Relaxed crystal structures

Zr3GeC (Cmcm), relaxed in r2SCAN:
{"group": "Cmcm", "cell": {"a": 3.513, "b": 11.264, "c": 8.856}, "sites": [["Zr", "4c", 0, 0.0567, 0.25], ["Zr", "8f", 0, 0.3702, 0.0506], ["Ge", "4c", 0, 0.7491, 0.25], ["C", "4a", 0, 0, 0]]}

Zr2Ge (I4/mcm), relaxed in PBEsol:
{"group": "I4/mcm", "cell": {"a": 6.592, "c": 5.367}, "sites": [["Zr", "8h", 0.1561, 0.6561, 0], ["Ge", "4a", 0, 0, 0.25]]}

Zr2TiC3 (P-3m1), relaxed in r2SCAN:
{"group": "P-3m1", "cell": {"a": 3.253, "c": 7.93}, "sites": [["Zr", "2d", "1/3", "2/3", 0.3263], ["Ti", "1a", 0, 0, 0], ["C", "1b", 0, 0, 0.5], ["C", "2d", "1/3", "2/3", 0.8467]]}

HfZr5Si4 (P4/m), relaxed in r2SCAN:
{"group": "P4/m", "cell": {"a": 7.08, "c": 3.709}, "sites": [["Hf", "1a", 0, 0, 0], ["Zr", "1c", 0.5, 0.5, 0], ["Zr", "4k", 0.1732, 0.3261, 0.5], ["Si", "4j", 0.1218, 0.6235, 0]]}
